Relaxed structures from a DFT study of randomly placed Al atoms on Zr sites in Al3Zr (I4/mmm); D023 structure, 2.9 per 100 lattice sites, or 12% of the Zr sites

They can include metastable forms, forms that only their symmetry keeps from distorting, and reference structures, such as a clean host or a free molecule. Many lattices were held, and may come from another functional. Learned potentials proposed many of the starting structures, and made any amorphous part.

A periodic cell (162 Al and 46 Zr atoms), relaxed in PBEsol with the lattice free:
208
Lattice="-7.9805 -11.9705 0.001 11.9837 -7.989 0.0025 0.0018 -0.0026 17.1045" pbc="T T T"
Al 5.974 -15.965 0.041
Al 7.984 -13.961 0.027
Al 3.981 -13.903 0.044
Al 1.993 -11.993 0.001
Al -3.993 -10 0.012
Al 3.997 -10.049 0.035
Al 7.988 -9.976 0.028
Al -1.983 -7.997 0
Al 10.039 -7.969 0.037
Al 0.005 -5.988 0.003
Al -1.982 -3.978 0.014
Al 1.985 -3.973 0.009
Al 3.985 -18.012 0.05
Al -6.05 -11.972 0.058
Al 5.934 -11.975 0.062
Al -0.003 -1.924 0.051
Zr -3.945 -11.994 2.027
Zr -3.984 -7.989 2.037
Zr 0.013 -7.972 2.027
Zr 4.001 -7.956 1.997
Zr 7.976 -7.976 2.024
Zr 0.002 -4.001 2.035
Zr 4.003 -3.989 2.011
Al 2.014 -17.974 2.098
Zr 0.002 -15.973 2.069
Zr 3.992 -15.951 2.052
Al -1.962 -13.985 2.112
Al 1.989 -13.945 2.115
Zr -0.022 -11.963 2.079
Zr 8.007 -11.977 2.054
Al -6.005 -10.019 2.132
Al -1.981 -9.972 2.126
Al 2.009 -9.994 2.118
Al 5.961 -10.005 2.129
Al 10.016 -9.945 2.135
Al -1.988 -5.994 2.145
Al 2.003 -5.98 2.136
Al 6.001 -5.971 2.102
Al 1.977 -1.967 2.131
Al 5.966 -13.93 2.169
Al 3.994 -19.946 2.282
Al 3.928 -11.957 2.269
Al 3.983 -17.914 4.292
Al 1.967 -15.981 4.277
Al 6.025 -16.025 4.258
Al -3.966 -13.99 4.271
Al -0.009 -13.983 4.29
Al 3.955 -14.004 4.281
Al -5.92 -11.978 4.273
Al -1.986 -11.986 4.296
Al 1.934 -11.967 4.298
Al 6.009 -11.94 4.272
Al -3.953 -9.985 4.275
Al 0.004 -9.964 4.277
Al 7.996 -9.972 4.267
Al 3.984 -9.929 4.276
Al -1.973 -7.996 4.283
Al 1.992 -7.969 4.265
Al 6.005 -7.982 4.257
Al 9.938 -7.972 4.28
Al -3.931 -6.008 4.273
Al 0.009 -5.981 4.278
Al 3.996 -5.989 4.267
Al 7.979 -5.98 4.267
Al -2.003 -3.98 4.284
Al 2.021 -3.998 4.268
Al 5.987 -3.997 4.277
Al 0.014 -2.036 4.282
Al 6.026 -14.002 6.262
Al -0.007 -15.988 6.448
Al 4.029 -15.935 6.417
Al -3.965 -11.982 6.407
Al -0.005 -11.973 6.43
Al 4.026 -12.025 6.39
Al 7.973 -12.011 6.413
Al -3.997 -7.973 6.418
Al 0.016 -7.994 6.408
Al 4.002 -7.967 6.418
Al 7.975 -7.975 6.427
Al 0.006 -3.99 6.403
Al 4.006 -4.005 6.425
Al -0.001 -0.005 6.385
Zr 2.008 -17.966 6.519
Zr -1.983 -13.981 6.549
Zr 1.965 -13.979 6.537
Zr -5.98 -10.004 6.507
Zr -1.982 -9.983 6.543
Zr 2.015 -9.978 6.529
Zr 5.981 -9.975 6.497
Zr 9.986 -9.969 6.525
Zr -1.964 -6.001 6.529
Zr 1.997 -5.987 6.528
Zr 5.987 -5.991 6.503
Zr 2.012 -1.999 6.524
Al 4.014 -17.954 8.536
Al 6 -15.904 8.493
Al 4.058 -13.977 8.504
Al 7.933 -13.978 8.496
Al 5.996 -12.05 8.483
Al -5.982 -11.975 8.548
Al 2.012 -11.994 8.55
Al -3.998 -9.97 8.546
Al 4.023 -9.992 8.546
Al 7.965 -9.988 8.54
Al -2.004 -7.979 8.55
Al -2.008 -4.005 8.536
Al -0.001 -1.999 8.543
Al 2.001 -15.969 8.562
Al -3.974 -13.983 8.571
Al -0.007 -13.986 8.587
Al -1.991 -11.978 8.567
Al 0.009 -9.982 8.559
Al 2.023 -7.98 8.561
Al 9.973 -7.977 8.558
Al 5.993 -7.927 8.606
Al 0.004 -5.993 8.554
Al 4.06 -5.99 8.611
Al 7.925 -5.998 8.612
Al 5.99 -4.067 8.627
Al 2.009 -4.006 8.559
Zr 2.037 -17.957 10.584
Zr -1.987 -13.951 10.624
Zr 1.998 -13.978 10.611
Zr 6.01 -13.969 10.606
Zr -5.994 -9.974 10.565
Zr -2.005 -9.977 10.588
Zr 2.01 -9.995 10.574
Zr 6.001 -10.001 10.573
Zr 9.981 -10.001 10.556
Zr -1.991 -5.991 10.58
Zr 1.974 -5.994 10.577
Zr 1.985 -1.999 10.567
Al -0.03 -16.016 10.728
Al 4.023 -15.951 10.68
Al -4.009 -11.97 10.703
Al 0.013 -11.965 10.716
Al 4.015 -11.995 10.667
Al 7.991 -11.992 10.683
Al -4.001 -7.973 10.686
Al 0.001 -7.992 10.709
Al 4.015 -7.974 10.679
Al 7.968 -7.965 10.691
Al -0.006 -3.993 10.696
Al 4.01 -4.023 10.692
Al -0.001 -0.01 10.685
Al 5.969 -6.019 10.847
Al 4.015 -17.973 12.835
Al 2.09 -15.958 12.836
Al 5.994 -15.971 12.839
Al -4.029 -13.959 12.835
Al 0.028 -13.966 12.821
Al 4.027 -13.976 12.847
Al -5.987 -11.963 12.817
Al -2.059 -11.966 12.839
Al 2.082 -11.984 12.818
Al 6.012 -11.97 12.829
Al -4.011 -9.958 12.838
Al -0.002 -9.961 12.838
Al 4.005 -9.974 12.816
Al 8.007 -9.99 12.82
Al -2.013 -7.98 12.843
Al 2.006 -8.004 12.829
Al 5.999 -8.041 12.838
Al 10.004 -8.005 12.824
Al -3.986 -5.981 12.842
Al -0.003 -5.997 12.832
Al 3.941 -6.004 12.832
Al 8.039 -6.015 12.846
Al -1.994 -4.001 12.832
Al 1.98 -3.988 12.819
Al 5.934 -3.959 12.84
Al -0.005 -2.009 12.82
Al 0.037 -15.895 14.833
Al 0.062 -12.039 14.847
Al 6.04 -5.939 14.948
Zr 4.006 -19.955 15.044
Al 1.979 -17.923 14.997
Al -1.959 -13.963 14.967
Al 2.008 -13.971 14.998
Al 6.002 -13.96 15.001
Zr 4.032 -11.979 15.04
Al -5.997 -9.984 14.997
Al -1.959 -10.022 14.975
Al 1.989 -10.025 14.985
Al 5.988 -9.995 14.982
Al 10.012 -9.977 14.984
Al -2.002 -5.993 14.971
Al 1.995 -5.997 14.957
Al 1.976 -1.985 14.984
Zr 4.033 -15.969 15.083
Zr -4.009 -11.963 15.072
Zr 8.011 -11.965 15.097
Zr -4.011 -7.984 15.112
Zr 0.006 -7.98 15.085
Zr 4.006 -7.978 15.051
Zr 7.987 -8.019 15.062
Zr -0.001 -4.006 15.076
Zr 3.957 -3.987 15.062
Al -1.901 -15.946 17.026
Al 0.024 -13.971 17.035
Al -1.908 -11.993 17.038
Al 8.005 -5.923 17.042
Al 1.946 -15.946 17.061
Al -3.974 -13.96 17.085
Al 0.018 -10.06 17.061
Al 2.006 -8.008 17.093
Al 5.998 -7.98 17.085
Al 4.013 -5.974 17.075

A periodic cell (162 Al and 46 Zr atoms), relaxed in PBEsol with the lattice free:
208
Lattice="9.9936 1.9993 8.5585 1.9923 13.9693 -8.545 -9.9751 9.9778 8.5412" pbc="T T T"
Zr 1.999 13.987 -6.542
Al -0.022 16.008 -6.421
Al 1.986 11.984 -4.268
Al 0.015 13.978 -4.285
Al 3.995 13.981 -4.273
Al -1.993 15.922 -4.256
Al 2.005 15.966 -4.28
Al 2.037 5.989 -2.193
Zr -0.035 7.972 -2.056
Al 2.031 9.948 -2.116
Zr 0.003 11.972 -2.066
Al -1.979 13.954 -2.114
Al 1.98 13.97 -2.124
Al 5.998 13.978 -2.133
Zr 0.001 15.974 -2.054
Al -1.984 17.972 -2.131
Al 2.001 17.974 -2.129
Zr 3.992 12.013 -2.029
Zr 3.989 15.973 -1.979
Zr 7.984 15.972 -2.021
Zr -4.001 19.948 -2.026
Al 2.085 4.012 -0.092
Al 3.999 5.993 -0.097
Al 2.071 7.975 -0.076
Al 3.977 9.921 -0.058
Al 0.008 2.029 -0.015
Al 0.019 5.975 -0.042
Al -1.988 7.972 0.012
Al 0.021 10.028 0.031
Al 1.942 11.962 0.035
Al 5.973 11.961 -0.015
Al 0.005 13.907 0.041
Al -3.984 13.968 0.032
Al 3.98 13.962 0.022
Al 7.993 13.981 -0.001
Al -1.966 15.965 0.021
Al 1.971 15.979 0.019
Al 6.006 15.989 0.022
Al 9.975 15.996 0.015
Al -3.987 17.962 0.029
Al 0.006 18.024 0.037
Al 3.995 17.992 0.027
Al -6 19.939 0.007
Al -1.932 19.951 0.044
Al 1.939 19.953 0.041
Al -3.978 21.936 0.017
Al -1.926 11.971 0.054
Zr 0.035 4.012 2.007
Zr -3.985 7.985 2.025
Zr 0.022 7.953 2.009
Zr 7.95 7.97 2.004
Zr -4.011 11.962 2.048
Zr 4.001 11.971 2.036
Zr 7.959 11.987 2.005
Zr 0.01 15.966 2.033
Zr 3.999 15.973 2.03
Zr 7.996 15.964 2.041
Zr -7.982 19.979 2.034
Zr -4.01 19.963 2.045
Zr 4.003 19.961 2.047
Al 2.009 2.007 2.13
Zr 3.986 3.987 2.058
Al -2.015 5.954 2.115
Al 2.035 5.994 2.102
Al 5.96 5.979 2.107
Zr 4.006 7.99 2.06
Al -1.954 10 2.129
Al 1.986 9.984 2.103
Al 5.98 9.975 2.126
Al -1.949 13.925 2.131
Al 1.98 13.946 2.139
Al 9.984 13.98 2.149
Zr -3.975 15.962 2.052
Al -1.953 17.999 2.129
Al 1.975 17.993 2.138
Al -1.972 21.931 2.131
Al -6.033 14.009 2.155
Al 5.984 13.982 2.161
Al -6.032 17.919 2.157
Al 6.023 17.987 2.157
Al -5.985 21.973 2.152
Al 0.039 11.951 2.281
Al 0.019 19.979 2.276
Al 7.977 5.966 4.246
Al -1.977 7.973 4.246
Al 3.992 2.003 4.279
Al -1.935 3.991 4.269
Al 2.001 3.998 4.285
Al 5.987 3.986 4.267
Al -3.992 6.023 4.273
Al 0.026 5.998 4.26
Al 3.998 5.981 4.283
Al 2.032 7.964 4.276
Al 6.004 7.987 4.273
Al 9.903 7.982 4.271
Al -3.978 9.944 4.284
Al 0.025 9.916 4.277
Al 4.013 9.965 4.278
Al 7.971 9.996 4.262
Al -5.974 11.921 4.279
Al -2.015 11.941 4.286
Al 2.069 11.962 4.29
Al 5.986 11.983 4.29
Al 9.961 11.997 4.272
Al -3.912 13.957 4.262
Al 0.026 14.009 4.28
Al 4.006 13.979 4.286
Al 7.979 13.985 4.286
Al -5.98 15.966 4.251
Al -1.981 15.968 4.272
Al 2.034 15.96 4.264
Al 5.994 15.967 4.291
Al 0.02 17.923 4.272
Al 4.013 17.945 4.272
Al -8.052 18.005 4.255
Al -3.918 17.969 4.263
Al -5.974 20.003 4.282
Al -2.022 19.99 4.287
Al 2.063 19.969 4.286
Al 5.952 19.962 4.305
Al -3.983 21.98 4.279
Al 0.01 22.012 4.282
Al 3.997 21.976 4.276
Al -2.006 23.966 4.266
Al -5.975 14.005 6.248
Al -5.971 17.929 6.249
Al 4.01 4 6.43
Al 7.981 4.002 6.42
Al -3.966 7.966 6.423
Al 0.002 7.955 6.421
Al 4.024 7.974 6.433
Al 7.972 7.971 6.415
Al -7.932 12.005 6.395
Al -4.018 11.998 6.413
Al 0.025 11.957 6.382
Al 4.011 11.97 6.417
Al 8 11.998 6.431
Al -3.999 15.967 6.394
Al 0.038 15.974 6.413
Al -4.021 19.934 6.411
Al 3.999 19.949 6.441
Al 0.029 19.962 6.413
Al 0.007 23.965 6.406
Zr -1.992 5.974 6.461
Zr 2.02 5.984 6.52
Zr 5.998 5.983 6.489
Zr 9.978 5.99 6.483
Zr -5.975 9.93 6.533
Zr -1.976 9.975 6.504
Zr 2.012 9.952 6.539
Zr 6.017 9.996 6.541
Zr -1.938 13.959 6.51
Zr 2.013 13.957 6.513
Al 3.995 15.984 6.451
Zr -1.947 17.982 6.498
Zr 2.008 17.974 6.483
Zr 6.032 17.966 6.549
Zr -1.972 21.952 6.522
Zr 2.005 21.962 6.513
Zr 5.987 13.985 6.552
Al -7.967 9.996 8.53
Al -3.982 9.98 8.539
Al -5.977 12.042 8.476
Al -1.998 11.978 8.522
Al 2.011 11.97 8.548
Al -4.062 13.988 8.459
Al -1.991 15.974 8.512
Al -4.063 17.95 8.459
Al -1.994 19.942 8.538
Al 2 23.955 8.549
Al 6.002 4.062 8.599
Al 4.067 5.99 8.598
Al 7.942 5.996 8.589
Al -1.99 7.911 8.586
Al 6.005 7.92 8.599
Al 2.005 7.956 8.569
Al -0.003 9.959 8.552
Al 4.021 9.963 8.564
Al 6.012 11.986 8.57
Al 0.025 13.985 8.552
Al 3.994 13.979 8.567
Al 2.008 16.029 8.6
Al 0.074 17.963 8.597
Al 3.945 17.968 8.611
Al 2.006 19.898 8.607
Al 0.021 21.944 8.557
Zr -2.011 13.967 10.538
Zr -5.981 9.988 10.564
Zr -2.001 10.003 10.561
Zr 1.998 9.98 10.571
Zr 2.01 13.945 10.59
Al -0.019 7.966 10.681
Al 4.033 7.963 10.695
Al -4.003 11.99 10.656
Al 0 11.974 10.685
Al 4.003 11.956 10.709
Al 0.008 15.968 10.667
Al 0.004 19.949 10.677
Al 5.999 5.988 10.837
Al 1.925 17.96 10.825
Al 0.014 9.992 12.821
Al 3.995 9.98 12.825
Al -2.002 11.979 12.815
Al 1.993 11.978 12.84
Al -0.019 13.952 12.806
Al 1.939 15.921 12.804
Al 2.001 9.981 14.964
Zr 0.004 11.992 15.084

A periodic cell (162 Al and 46 Zr atoms), relaxed in PBEsol with the lattice free:
208
Lattice="-11.9863 3.9798 0 -4.0088 -15.9591 -0.0009 0.0003 0.001 17.0969" pbc="T T T"
Al -8.014 -10.004 -0.001
Al -4.006 -9.983 0.001
Al -6.022 -7.972 0.004
Al -11.976 -5.971 0.007
Al -4.013 -5.947 0.021
Al -13.982 -3.974 0.016
Al -9.928 -3.951 0.001
Al -9.975 0.008 0.01
Al -11.981 1.932 0.027
Al -1.948 -3.964 0.053
Al -11.981 -1.928 0.052
Zr -15.984 -11.977 2.031
Zr -8.003 -11.979 2.032
Zr -4.002 -12.009 2.003
Zr -11.99 -7.981 2.021
Zr -8.012 -8.016 2.026
Zr -4.013 -7.98 2.019
Zr -12.015 -4.009 2.036
Zr -4.01 -3.975 2.037
Al -6.015 -13.983 2.099
Zr -11.983 -11.992 2.077
Al -13.97 -10.001 2.106
Al -10.012 -10 2.117
Al -5.996 -9.992 2.129
Al -14.004 -6.005 2.131
Al -9.966 -5.964 2.1
Al -6.047 -5.953 2.103
Al -1.981 -5.945 2.127
Al -10.011 -1.97 2.096
Al -6.024 -1.99 2.087
Al -1.979 -2.009 2.086
Zr -7.985 0.022 2.127
Zr -4.003 0.004 2.071
Al -9.999 1.973 2.107
Al -5.992 1.985 2.104
Al -8.017 -3.922 2.15
Al -11.956 0.012 2.262
Al -4.009 -6.001 4.248
Al -10.018 -4.002 4.247
Al -8.003 -13.955 4.284
Al -4.005 -13.977 4.273
Al -13.983 -11.974 4.275
Al -9.989 -11.975 4.285
Al -6.006 -11.982 4.265
Al -11.991 -9.984 4.282
Al -8 -9.986 4.27
Al -4.006 -9.994 4.27
Al -13.993 -8.002 4.268
Al -10.008 -7.996 4.258
Al -5.999 -7.995 4.258
Al -2.015 -7.989 4.263
Al -11.999 -6.004 4.262
Al -8 -6.028 4.252
Al -5.957 -3.987 4.26
Al -2.049 -3.981 4.273
Al -12.003 -2.031 4.265
Al -7.981 -1.959 4.274
Al -4.001 -1.976 4.261
Al -9.951 0.014 4.291
Al -5.99 0.014 4.297
Al -2.006 0.006 4.269
Al -11.988 2.037 4.28
Al -7.977 2.002 4.301
Al -4.007 -15.951 6.4
Al -11.996 -11.978 6.413
Al -8.001 -11.973 6.404
Al -4.007 -11.977 6.39
Al -11.991 -7.987 6.396
Al -8 -7.995 6.388
Al -4.006 -7.98 6.393
Al -11.997 -4.006 6.387
Al -7.996 -3.993 6.369
Al -4.004 -3.99 6.395
Al -11.988 -0.007 6.37
Al -7.984 0.003 6.425
Al -3.998 -0.003 6.411
Zr -6.006 -13.966 6.54
Zr -13.989 -9.982 6.539
Zr -9.999 -9.984 6.539
Zr -6.002 -9.984 6.524
Zr -13.997 -6.002 6.524
Zr -9.986 -5.987 6.503
Zr -6.013 -5.985 6.504
Zr -2.001 -5.978 6.509
Zr -9.989 -2.005 6.496
Zr -6.002 -2.001 6.531
Zr -1.996 -1.995 6.525
Zr -9.992 1.988 6.537
Zr -9.995 -13.963 6.565
Al -4.004 -9.973 8.546
Al -6.005 -7.978 8.545
Al -2.005 -7.982 8.539
Al -11.99 -5.989 8.545
Al -7.997 -5.99 8.546
Al -4.008 -5.983 8.54
Al -9.994 -3.999 8.545
Al -2.006 -3.995 8.542
Al -11.988 -2.016 8.541
Al -8.003 -13.964 8.572
Al -4.005 -13.965 8.559
Al -13.996 -11.978 8.564
Al -9.999 -11.971 8.573
Al -6.001 -11.966 8.552
Al -11.995 -9.977 8.561
Al -7.998 -9.974 8.553
Al -13.992 -7.986 8.553
Al -9.992 -7.979 8.552
Al -5.997 -3.996 8.557
Al -7.996 -2.002 8.558
Al -4.005 -2.003 8.559
Al -9.985 -0.015 8.558
Al -6 -0.01 8.578
Al -1.998 -0.002 8.556
Al -11.986 1.985 8.559
Al -7.991 1.983 8.574
Zr -5.999 -13.964 10.576
Zr -13.99 -9.973 10.582
Zr -10.001 -9.972 10.584
Zr -5.99 -9.966 10.566
Zr -13.996 -5.99 10.565
Zr -9.992 -5.988 10.584
Zr -6.007 -5.989 10.586
Zr -2.005 -5.998 10.55
Zr -9.996 -2.02 10.596
Zr -6.001 -2.011 10.628
Zr -2.002 -2 10.565
Zr -9.99 1.982 10.599
Zr -5.996 1.99 10.629
Al -12 -11.968 10.732
Al -7.99 -11.96 10.705
Al -4.002 -11.965 10.7
Al -11.994 -7.975 10.707
Al -7.997 -7.985 10.701
Al -4.002 -7.977 10.701
Al -12.001 -4.006 10.694
Al -7.998 -4.006 10.728
Al -3.995 -4.007 10.696
Al -11.997 -0.019 10.69
Al -8.001 -0.016 10.719
Al -3.988 -0.004 10.727
Al -11.985 3.98 10.702
Al -7.979 -13.917 12.818
Al -4.007 -13.945 12.841
Al -14.061 -11.977 12.822
Al -9.952 -11.956 12.829
Al -5.988 -11.957 12.825
Al -11.997 -9.953 12.832
Al -7.985 -9.957 12.822
Al -3.997 -9.964 12.825
Al -13.999 -7.983 12.839
Al -5.986 -7.978 12.844
Al -12.002 -6.007 12.835
Al -7.997 -6.016 12.849
Al -3.989 -5.996 12.832
Al -13.987 -4.005 12.827
Al -10.055 -4.009 12.839
Al -5.95 -4.008 12.849
Al -1.998 -4.005 12.814
Al -3.975 -2.052 12.827
Al -12.013 -2.024 12.83
Al -8.007 -2.012 12.847
Al -10.059 -0.023 12.835
Al -5.968 -0.01 12.828
Al -1.968 0.002 12.824
Al -12.007 1.98 12.84
Al -8.002 1.977 12.833
Al -9.994 -7.982 12.852
Al -12.001 -12.047 14.835
Al -4.045 0.02 14.826
Al -7.986 -3.924 14.929
Al -7.981 -0.026 14.88
Al -6.038 -14.01 14.973
Al -13.936 -10.023 14.972
Al -10.052 -10.028 14.968
Al -5.982 -9.976 14.964
Al -14.002 -5.997 14.973
Al -1.991 -5.983 14.989
Al -9.935 -5.943 14.994
Al -6.046 -5.944 15.005
Al -9.966 -1.973 15.011
Al -5.993 -1.956 14.995
Al -2.037 -1.945 15.003
Zr -12.033 -0.006 15.031
Al -9.947 1.939 14.995
Al -6.021 1.967 14.98
Zr -7.983 -11.955 15.056
Zr -4.003 -11.982 15.073
Zr -7.998 -8.03 15.064
Zr -4 -7.954 15.101
Zr -11.981 -7.949 15.078
Zr -12.011 -4.004 15.062
Zr -3.97 -4.003 15.056
Zr -11.964 3.971 15.056
Al -8.021 -14.044 17.031
Al -10.068 -12.011 17.035
Al -11.989 -10.061 17.046
Al -4.011 -1.929 17.048
Al -6.016 0.006 17.045
Al -7.985 1.952 17.043
Al -3.992 -14.004 17.073
Al -13.915 -12.025 17.052
Al -6.015 -12.005 17.087
Al -13.975 -8.008 17.085
Al -9.989 -7.99 17.089
Al -8.003 -5.91 17.085
Al -6.07 -3.954 17.075
Al -7.993 -1.944 17.069
Al -2.052 -0.018 17.056
